Relaxed point defects in In2HfO5 (Cmcm)

Each is one defect in a periodic cell, named by the atoms that it adds and removes. Nearby atoms may have rearranged, and its site needn't be the most stable one. Unless it was free, the lattice is the bulk crystal's, which may come from another functional.

In in place of one O atom (Hf10In21O49, charge +3), loosely relaxed in r2SCAN:
80
Lattice="0 0 -10.7404 0 10.7583 0 9.8886 5.3792 0" pbc="T T T"
In 5.956 6.838 -10.066
In 1.99 6.862 -10.077
In 3.933 12.219 -10.067
In 7.9 12.242 -10.077
In 0.001 1.368 -9.896
O 1.922 2.19 -9.886
O 0.001 7.515 -9.88
O 3.973 7.549 -9.891
O 7.966 7.569 -9.886
O 5.916 12.928 -9.891
O 2.033 4.881 -9.479
O 7.859 10.26 -9.478
O 5.96 4.855 -9.45
O 0.001 10.153 -9.423
O 3.932 10.235 -9.45
O 3.929 2.749 -8.059
O 0.001 2.758 -8.07
Hf 5.935 3.427 -8.062
Hf 1.992 3.486 -8.052
O 1.99 8.054 -8.063
O 5.96 8.131 -8.06
Hf 3.954 8.807 -8.062
Hf 7.897 8.866 -8.051
O 7.9 13.434 -8.064
Hf 0.001 8.7 -8.05
O 5.963 4.862 -6.686
O -0.001 10.146 -6.681
O 3.928 10.242 -6.685
O 1.971 4.858 -6.617
O 7.914 10.238 -6.616
In 0 1.352 -6.225
O 1.913 2.176 -6.246
O 0 7.53 -6.222
O 3.968 7.551 -6.238
O 7.976 7.553 -6.248
O 5.92 12.931 -6.235
In 5.958 6.846 -6.057
In 3.931 12.226 -6.056
In 1.989 6.853 -6.042
In 7.899 12.233 -6.043
In 1.883 3.819 -4.711
In 5.86 3.904 -4.746
In 8.004 9.197 -4.712
In -0.001 9.28 -4.713
In 4.028 9.281 -4.746
O 3.887 3.198 -4.493
O 2.003 8.605 -4.473
O 6.002 8.576 -4.495
O 7.885 13.983 -4.472
O 0 0.602 -4.187
O 5.898 5.874 -4.108
O 3.993 11.252 -4.108
O 1.748 5.92 -4.01
O 8.143 11.297 -4.011
O 1.929 2.509 -2.721
Hf 5.967 7.272 -2.709
Hf 2.063 7.489 -2.698
O 7.959 7.891 -2.723
O 4.008 8.001 -2.7
O 0 8.053 -2.69
In 9.887 10.546 -2.747
Hf 3.922 12.65 -2.71
Hf 7.826 12.868 -2.698
O 5.882 13.381 -2.7
Hf 0 1.787 -2.614
O 1.675 5.88 -1.397
O 8.21 11.259 -1.396
O 5.935 5.882 -1.283
O 3.948 11.262 -1.284
O 0.001 0.515 -1.173
O 0 3.512 -1.231
O 3.927 3.195 -0.918
O 2.006 8.569 -0.892
O 5.962 8.574 -0.917
O 7.886 13.949 -0.893
In 2.008 3.87 -0.624
In 5.887 3.909 -0.65
In 0.002 9.227 -0.633
In 7.881 9.25 -0.622
In 4.003 9.29 -0.649

In in place of one O atom (Hf10In21O49, charge +5), loosely relaxed in r2SCAN:
80
Lattice="0 0 -10.7404 0 10.7583 0 9.8886 5.3792 0" pbc="T T T"
In 5.875 6.841 -10.059
In 3.96 12.264 -10.05
In 7.913 12.253 -10.07
In 1.939 6.819 -9.954
O 1.963 2.175 -9.897
In 9.848 6.96 -9.896
O 0.022 7.643 -9.882
O 3.872 7.59 -9.864
O 7.861 7.573 -9.869
O 5.934 12.953 -9.885
O 9.856 15.693 -9.598
O 3.961 10.289 -9.451
O 1.969 4.844 -9.429
O 5.914 4.875 -9.442
O 7.87 10.277 -9.438
O 3.955 2.723 -8.07
Hf 2.014 3.405 -8.07
Hf 5.931 3.452 -8.062
O 5.859 8.146 -8.058
O 1.933 8.184 -8.063
O 9.861 8.151 -8.071
Hf 7.813 8.857 -8.066
O 7.938 13.553 -8.061
Hf 9.858 14.284 -8.093
Hf 3.928 8.881 -8.047
O 1.953 4.786 -6.661
O 5.871 4.87 -6.677
O 7.926 10.235 -6.662
O 3.984 10.274 -6.626
O 9.865 15.653 -6.529
O 1.957 2.149 -6.259
In 9.846 6.929 -6.254
O 7.867 7.547 -6.288
O 0.022 7.56 -6.312
In 1.96 6.761 -6.225
O 3.866 7.588 -6.233
O 5.919 12.938 -6.245
In 5.882 6.84 -6.059
In 7.884 12.209 -6.076
In 3.943 12.255 -6.062
In 4.003 9.243 -4.769
In 9.838 14.437 -4.763
In 1.961 3.889 -4.723
In 5.95 3.917 -4.748
In 7.868 9.255 -4.747
O 3.949 3.2 -4.479
O 9.866 8.349 -4.506
O 5.924 8.552 -4.508
O 7.897 13.932 -4.497
O 1.916 5.954 -4.199
O 1.925 9.026 -4.164
O 5.949 5.881 -4.099
O 7.952 11.223 -4.119
O 3.665 11.271 -3.989
O 1.951 2.726 -2.673
Hf 1.973 7.225 -2.699
Hf 5.882 7.283 -2.696
O 3.918 7.967 -2.747
O 7.861 8.051 -2.662
Hf 7.916 12.608 -2.7
Hf 4.035 12.885 -2.688
O 5.965 13.345 -2.715
O 9.885 13.274 -2.717
Hf 9.813 7.585 -2.601
In 2.158 10.527 -2.645
O 0.171 0.269 -2.235
O 3.703 11.276 -1.356
O 5.903 5.893 -1.279
O 7.936 11.246 -1.268
O 1.953 5.956 -1.204
O 1.968 8.933 -1.182
O 3.974 3.211 -0.906
O 5.89 8.559 -0.887
O 7.9 13.949 -0.928
O 9.863 8.514 -0.821
In 9.814 14.626 -0.736
In 2.006 3.929 -0.628
In 5.966 3.929 -0.639
In 3.998 9.254 -0.564
In 7.815 9.3 -0.615

In in place of one O atom (Hf10In21O49, charge -1), loosely relaxed in r2SCAN:
80
Lattice="0 0 -10.7404 0 10.7583 0 9.8886 5.3792 0" pbc="T T T"
In 1.964 6.83 -10.12
In 5.9 6.845 -10.066
In 3.999 12.226 -10.069
In 7.943 12.209 -10.113
In 0.007 1.492 -10.01
O 2.016 2.139 -9.899
O 3.915 7.539 -9.872
O 7.881 7.512 -9.867
O 0.009 7.551 -9.864
O 5.99 12.915 -9.888
O 2.093 4.856 -9.556
O 6.04 4.862 -9.458
O 7.802 10.235 -9.534
O 0.003 10.239 -9.447
O 3.894 10.24 -9.448
O 4.033 2.803 -8.168
O 0.01 2.904 -8.195
Hf 2.027 3.419 -8.122
Hf 5.964 3.442 -8.075
O 5.888 8.139 -8.129
Hf 3.95 8.814 -8.062
Hf 7.896 8.8 -8.101
O 7.942 13.487 -8.053
O 1.964 8.126 -8.046
Hf 0.008 8.844 -8.027
O 2.036 1.842 -6.745
O 2.062 4.841 -6.734
O 5.865 4.837 -6.67
O 4.105 10.201 -6.657
O 7.877 10.228 -6.717
O 7.914 7.336 -6.586
O -0.001 10.266 -6.649
O 3.968 7.528 -6.263
O 5.926 12.916 -6.273
O 0.002 7.549 -6.243
In 1.991 6.826 -6.086
In 5.96 6.826 -6.063
In 3.95 12.193 -6.062
In 7.902 12.212 -6.085
In 0.053 1.554 -6.011
In 1.809 3.766 -4.789
In 8.063 9.146 -4.773
In 5.843 3.868 -4.733
In 4.048 9.242 -4.717
In 0.001 9.288 -4.732
O 3.883 3.115 -4.501
O 6.007 8.495 -4.478
O 2.008 8.647 -4.492
O 7.882 14.043 -4.488
O 5.905 5.838 -4.099
O 9.879 5.884 -4.07
O 1.888 5.975 -4.123
O 3.944 11.219 -4.096
O 7.932 11.385 -4.116
In 9.867 10.411 -2.842
Hf 5.942 7.235 -2.677
Hf 2.028 7.434 -2.741
O 0 8.021 -2.719
O 3.973 8.018 -2.695
Hf 3.933 12.631 -2.686
Hf 7.852 12.827 -2.743
O 5.905 13.408 -2.698
Hf 9.876 7.221 -2.616
O 1.993 2.334 -2.408
O 7.878 7.651 -2.357
O 1.794 5.885 -1.392
O 8.1 11.263 -1.387
O 5.712 5.853 -1.264
O 4.133 11.238 -1.274
O 0.019 0.478 -1.239
O 3.993 3.178 -0.894
O 1.982 8.593 -0.914
O 5.893 8.562 -0.887
O 7.911 13.978 -0.91
O 9.884 8.572 -0.779
In 2.019 3.829 -0.683
In 5.925 3.894 -0.656
In 7.866 9.203 -0.662
In 3.962 9.278 -0.652
In 0.003 9.26 -0.643

In in place of one O atom (Hf10In21O49, charge -3), loosely relaxed in r2SCAN:
80
Lattice="0 0 -10.7404 0 10.7583 0 9.8886 5.3792 0" pbc="T T T"
In 7.978 12.264 -10.178
In 5.785 6.804 -10.073
In 4.034 12.17 -10.115
O 0.026 7.7 -10.003
In 9.847 6.929 -9.925
O 3.76 7.544 -9.896
O 5.983 12.929 -9.911
O 2.03 2.124 -9.793
In 1.871 6.502 -9.751
O 7.817 7.594 -9.786
O 2.994 4.614 -9.507
O 6.074 4.842 -9.472
O 0.084 10.285 -9.462
O 7.629 10.277 -9.452
O 4.004 10.206 -9.448
O 7.951 13.609 -8.176
Hf 2.345 3.394 -8.102
Hf 6.041 3.441 -8.071
O 5.71 7.906 -8.124
In 9.883 10.495 -8.069
Hf 9.882 14.274 -8.063
O 4.177 2.507 -8.008
O 1.924 8.226 -7.957
Hf 3.83 8.811 -8.044
Hf 7.499 8.867 -7.984
O 5.887 4.835 -6.659
O 2.138 4.87 -6.685
O 9.778 15.659 -6.666
O 6.813 10.035 -6.578
O 3.81 10.204 -6.633
In 8.024 11.889 -6.362
In 0.053 1.579 -6.291
O 2.145 2.201 -6.265
O 7.837 7.563 -6.313
O 3.904 7.533 -6.212
O 6.14 12.944 -6.217
O 9.87 13.091 -6.124
In 5.864 6.8 -5.998
In 4.142 12.166 -6.026
In 1.907 6.874 -5.938
In 2.014 3.842 -4.72
In 6.007 3.834 -4.698
In 3.93 9.215 -4.676
In 7.826 9.236 -4.711
In 0.004 9.352 -4.69
O 4.017 3.167 -4.462
O 9.857 8.632 -4.518
O 5.886 8.499 -4.391
O 1.97 8.571 -4.388
O 0.098 0.611 -4.165
O 7.961 11.265 -4.239
O 7.953 14.201 -4.16
O 1.992 5.822 -4.054
O 5.917 5.833 -4.07
O 4.067 11.195 -4.089
Hf 7.948 12.633 -2.773
Hf 0.002 1.946 -2.708
O 1.993 2.589 -2.696
Hf 5.911 7.249 -2.657
O 0.006 7.823 -2.677
O 3.961 7.855 -2.659
O 7.899 7.982 -2.662
Hf 3.991 12.63 -2.709
O 5.943 13.231 -2.698
Hf 1.952 7.252 -2.597
O 5.845 5.821 -1.272
O 9.785 5.965 -1.26
O 4 11.201 -1.299
O 7.928 11.197 -1.325
O 1.952 8.819 -1.208
O 1.928 5.877 -1.138
O 4.004 3.116 -0.969
O 7.919 13.952 -0.982
O 5.894 8.52 -0.866
O 0.035 3.224 -0.831
In 2.065 3.849 -0.654
In 5.961 3.84 -0.694
In 3.897 9.202 -0.665
In 0.003 9.333 -0.702
In 7.886 9.227 -0.639

In in place of one O atom (Hf10In21O49, charge +2, atomic moments summing to 0.7 μB), loosely relaxed in r2SCAN:
80
Lattice="0 0 -10.7404 0 10.7583 0 9.8886 5.3792 0" pbc="T T T"
In 1.992 6.839 -10.089
In 5.933 6.821 -10.079
In 3.958 12.203 -10.078
In 7.903 12.215 -10.09
In 0.004 1.422 -10.022
O 0.003 7.505 -9.891
O 3.964 7.541 -9.9
O 7.915 7.516 -9.855
O 5.927 12.918 -9.901
O 1.981 2.142 -9.848
O 5.929 4.836 -9.47
O 2.051 4.859 -9.479
O 0.002 10.185 -9.459
O 3.961 10.221 -9.47
O 7.841 10.234 -9.493
O 3.957 2.739 -8.051
O 0.005 2.758 -8.103
Hf 1.996 3.449 -8.068
Hf 5.938 3.421 -8.073
O 1.983 8.068 -8.082
O 5.931 8.123 -8.066
Hf 0.003 8.742 -8.078
Hf 3.955 8.806 -8.074
Hf 7.892 8.824 -8.078
O 7.911 13.448 -8.084
O 1.962 4.849 -6.652
O 5.946 4.851 -6.694
O 0.011 10.162 -6.69
O 3.943 10.235 -6.693
O 7.92 10.226 -6.668
O 1.938 2.151 -6.272
O 7.943 7.506 -6.315
In 9.887 6.758 -6.216
O 0.002 7.533 -6.241
O 3.961 7.548 -6.247
O 5.936 12.924 -6.246
In 1.99 6.842 -6.065
In 5.945 6.837 -6.07
In 3.946 12.221 -6.066
In 7.906 12.213 -6.067
In 5.866 3.892 -4.751
In 8.056 9.174 -4.766
In 4.039 9.272 -4.751
In 1.863 3.813 -4.742
In 0.005 9.27 -4.726
O 3.886 3.191 -4.508
O 2.006 8.614 -4.469
O 6.025 8.566 -4.511
O 7.893 13.985 -4.471
O 9.88 5.952 -4.188
O 1.88 5.91 -4.061
O 5.91 5.867 -4.118
O 3.996 11.246 -4.118
O 8.034 11.28 -4.062
In 0.005 5.14 -2.752
O 1.922 2.517 -2.739
Hf 5.982 7.275 -2.723
Hf 2.082 7.444 -2.723
O 0.005 7.944 -2.711
O 7.97 7.899 -2.703
O 4.023 8.002 -2.723
Hf 3.917 12.653 -2.725
Hf 7.82 12.814 -2.726
O 5.878 13.374 -2.718
Hf 0.002 1.782 -2.629
O 1.749 5.859 -1.374
O 8.158 11.23 -1.38
O 0.008 0.429 -1.264
O 5.937 5.871 -1.303
O 3.949 11.255 -1.302
O 0.01 3.181 -0.877
O 3.932 3.183 -0.936
O 2.009 8.554 -0.921
O 5.958 8.56 -0.931
O 7.888 13.924 -0.921
In 5.897 3.894 -0.675
In 0.003 9.195 -0.652
In 4 9.278 -0.672
In 2.002 3.842 -0.623
In 7.894 9.212 -0.632

In in place of one O atom (Hf10In21O49, charge +4, atomic moments summing to 0.6 μB), loosely relaxed in r2SCAN:
80
Lattice="0 0 -10.7404 0 10.7583 0 9.8886 5.3792 0" pbc="T T T"
In 5.889 6.844 -10.07
In 7.901 12.248 -10.068
In 3.937 12.251 -10.083
In 9.862 6.903 -10.019
O 1.952 2.186 -9.921
In 1.955 6.81 -9.941
O 0.026 7.605 -9.876
O 3.884 7.593 -9.888
O 7.886 7.568 -9.905
O 5.913 12.938 -9.887
O 3.958 10.274 -9.488
O 9.856 15.665 -9.52
O 2.017 4.839 -9.431
O 5.911 4.869 -9.447
O 7.869 10.273 -9.437
O 3.941 2.709 -8.073
Hf 1.989 3.399 -8.077
Hf 5.919 3.434 -8.07
O 5.884 8.135 -8.083
O 9.866 8.114 -8.098
O 1.95 8.167 -8.064
Hf 7.855 8.838 -8.08
Hf 3.946 8.87 -8.071
O 7.926 13.525 -8.07
Hf 9.86 14.251 -8.073
O 1.911 4.797 -6.674
O 5.873 4.856 -6.684
O 7.959 10.227 -6.671
O 4.004 10.262 -6.647
O 9.851 15.661 -6.592
O 1.961 2.153 -6.266
O 7.873 7.545 -6.293
O 0.029 7.587 -6.268
O 3.887 7.572 -6.255
O 5.928 12.921 -6.253
In 1.959 6.773 -6.183
In 9.855 6.918 -6.23
In 5.893 6.831 -6.071
In 3.944 12.244 -6.071
In 7.909 12.208 -6.069
In 5.949 3.904 -4.751
In 4.018 9.239 -4.773
In 7.883 9.255 -4.753
In 9.834 14.564 -4.753
In 1.955 3.883 -4.736
O 3.948 3.189 -4.498
O 9.864 8.365 -4.501
O 5.934 8.549 -4.507
O 7.902 13.933 -4.498
O 1.929 5.932 -4.179
O 1.973 8.92 -4.206
O 5.955 5.874 -4.109
O 7.949 11.225 -4.112
O 3.664 11.256 -4.011
O 1.957 2.73 -2.686
Hf 1.968 7.238 -2.7
Hf 5.894 7.272 -2.698
O 3.936 7.943 -2.725
O 7.867 8.038 -2.668
In 1.979 10.574 -2.716
Hf 7.923 12.628 -2.703
Hf 4.023 12.864 -2.704
O 5.956 13.345 -2.723
O 9.882 13.302 -2.694
Hf 9.817 7.606 -2.561
O 0.157 0.479 -1.6
O 3.646 11.268 -1.403
O 5.916 5.883 -1.284
O 7.886 11.263 -1.273
O 1.966 5.977 -1.195
O 1.954 8.948 -1.231
O 3.975 3.203 -0.917
O 5.889 8.566 -0.9
O 9.865 8.651 -0.864
O 7.896 13.943 -0.911
In 9.815 14.618 -0.666
In 2.02 3.949 -0.642
In 5.959 3.917 -0.644
In 3.975 9.255 -0.628
In 7.811 9.317 -0.622

In in place of one O atom (Hf10In21O49, charge -2, atomic moments summing to 0.7 μB), loosely relaxed in r2SCAN:
80
Lattice="0 0 -10.7404 0 10.7583 0 9.8886 5.3792 0" pbc="T T T"
In 7.981 12.268 -10.181
In 5.783 6.788 -10.068
In 4.035 12.165 -10.114
In 9.85 6.942 -9.977
O 0.027 7.713 -9.981
O 3.757 7.544 -9.891
O 5.988 12.918 -9.906
O 2.025 2.149 -9.78
In 1.867 6.509 -9.759
O 7.825 7.594 -9.784
O 3.038 4.639 -9.521
O 6.104 4.831 -9.473
O 4.007 10.201 -9.451
O 0.073 10.314 -9.461
O 7.703 10.27 -9.44
O 7.966 13.578 -8.161
Hf 2.394 3.437 -8.117
Hf 6.054 3.43 -8.073
In 0 5.114 -8.05
O 5.706 7.893 -8.116
Hf 9.885 14.294 -8.062
O 4.184 2.502 -8.006
O 1.916 8.202 -7.959
Hf 3.828 8.806 -8.041
Hf 7.477 8.861 -7.981
O 5.884 4.825 -6.661
O 2.135 4.879 -6.683
O 9.802 15.693 -6.666
O 6.812 10.04 -6.578
O 3.786 10.203 -6.636
In 8.025 11.891 -6.354
O 2.092 2.209 -6.303
O 7.85 7.559 -6.324
In 0.037 1.577 -6.174
O 3.898 7.532 -6.213
O 6.137 12.934 -6.219
O 9.863 13.098 -6.14
In 5.856 6.79 -6
In 4.123 12.16 -6.039
In 1.906 6.886 -5.935
In 6.004 3.826 -4.701
In 2.017 3.851 -4.718
In 3.928 9.212 -4.679
In 7.81 9.243 -4.702
In 9.883 14.72 -4.689
O 4.008 3.139 -4.497
O 9.854 8.626 -4.519
O 5.884 8.478 -4.406
O 1.962 8.568 -4.399
O 7.976 11.267 -4.239
O 7.949 14.197 -4.165
O 0.1 0.595 -4.135
O 1.982 5.828 -4.053
O 5.909 5.824 -4.073
O 4.063 11.194 -4.098
Hf 7.948 12.64 -2.776
Hf 0.001 1.951 -2.696
O 1.993 2.6 -2.703
Hf 5.906 7.237 -2.66
O 0.003 7.833 -2.676
O 3.96 7.864 -2.667
O 7.898 7.986 -2.666
Hf 3.99 12.618 -2.71
O 5.937 13.244 -2.701
Hf 1.948 7.26 -2.595
O 5.835 5.816 -1.27
O 9.785 5.963 -1.263
O 3.995 11.2 -1.299
O 7.919 11.203 -1.325
O 1.951 8.817 -1.205
O 1.917 5.882 -1.137
O 4.004 3.096 -0.96
O 7.927 13.948 -0.973
O 5.892 8.508 -0.859
O 0.038 3.233 -0.842
In 5.962 3.834 -0.692
In 2.079 3.859 -0.664
In 3.894 9.201 -0.668
In 0.009 9.33 -0.7
In 7.877 9.233 -0.647

In in place of one Hf atom (Hf9In21O50, charge -1), loosely relaxed in r2SCAN:
80
Lattice="0 0 -10.7404 0 10.7583 0 9.8886 5.3792 0" pbc="T T T"
In 0 1.469 -10.077
In 5.949 6.849 -10.075
In 3.937 12.229 -10.074
In 1.982 6.876 -10.044
In 7.905 12.254 -10.043
O 1.975 2.19 -9.86
O -0.001 7.533 -9.903
O 3.986 7.559 -9.888
O 7.913 7.567 -9.86
O 5.901 12.938 -9.887
O 2.001 4.87 -9.454
O 5.929 4.86 -9.455
O 3.96 10.239 -9.455
O 7.885 10.248 -9.455
O 0.011 10.264 -9.527
O 3.946 2.742 -8.057
O 0 2.793 -8.057
Hf 5.921 3.43 -8.057
Hf 1.976 3.454 -8.057
O 2.068 8.024 -8.056
O 5.941 8.12 -8.058
In 0 8.816 -8.057
Hf 3.967 8.809 -8.057
Hf 7.911 8.832 -8.057
O 7.821 13.404 -8.058
O 2 4.87 -6.66
O 5.928 4.859 -6.659
O 3.96 10.239 -6.658
O 7.887 10.249 -6.66
O 9.881 15.644 -6.587
O 1.975 2.19 -6.254
O 7.912 7.569 -6.254
O 3.986 7.559 -6.226
O 5.902 12.938 -6.227
O 9.887 12.913 -6.211
In 1.982 6.876 -6.07
In 7.905 12.254 -6.071
In -0.001 1.471 -6.039
In 5.949 6.849 -6.04
In 3.938 12.229 -6.04
In 1.977 3.917 -4.702
In 5.928 3.894 -4.698
In 0 9.283 -4.721
In 3.962 9.274 -4.697
In 7.913 9.295 -4.702
O 0.001 3.218 -4.494
O 3.946 3.212 -4.47
O 1.99 8.591 -4.467
O 5.944 8.592 -4.469
O 7.9 13.969 -4.466
O 0.005 0.523 -4.064
O 1.993 5.903 -4.093
O 5.947 5.889 -4.085
O 3.94 11.269 -4.084
O 7.898 11.281 -4.093
Hf 0 1.938 -2.687
O 1.974 2.631 -2.687
Hf 1.978 7.321 -2.687
Hf 5.943 7.315 -2.687
O 0 7.995 -2.685
O 3.969 7.989 -2.687
O 7.915 8.009 -2.687
Hf 3.946 12.695 -2.687
Hf 7.911 12.7 -2.687
O 5.92 13.368 -2.686
O 1.993 5.903 -1.281
O 5.946 5.889 -1.29
O 9.884 5.901 -1.311
O 3.939 11.269 -1.29
O 7.9 11.281 -1.281
O 0 3.217 -0.879
O 3.945 3.212 -0.905
O 1.99 8.59 -0.907
O 5.944 8.591 -0.905
O 7.9 13.969 -0.906
In 1.977 3.917 -0.672
In 5.928 3.894 -0.676
In 0.001 9.282 -0.653
In 3.962 9.275 -0.676
In 7.912 9.295 -0.672
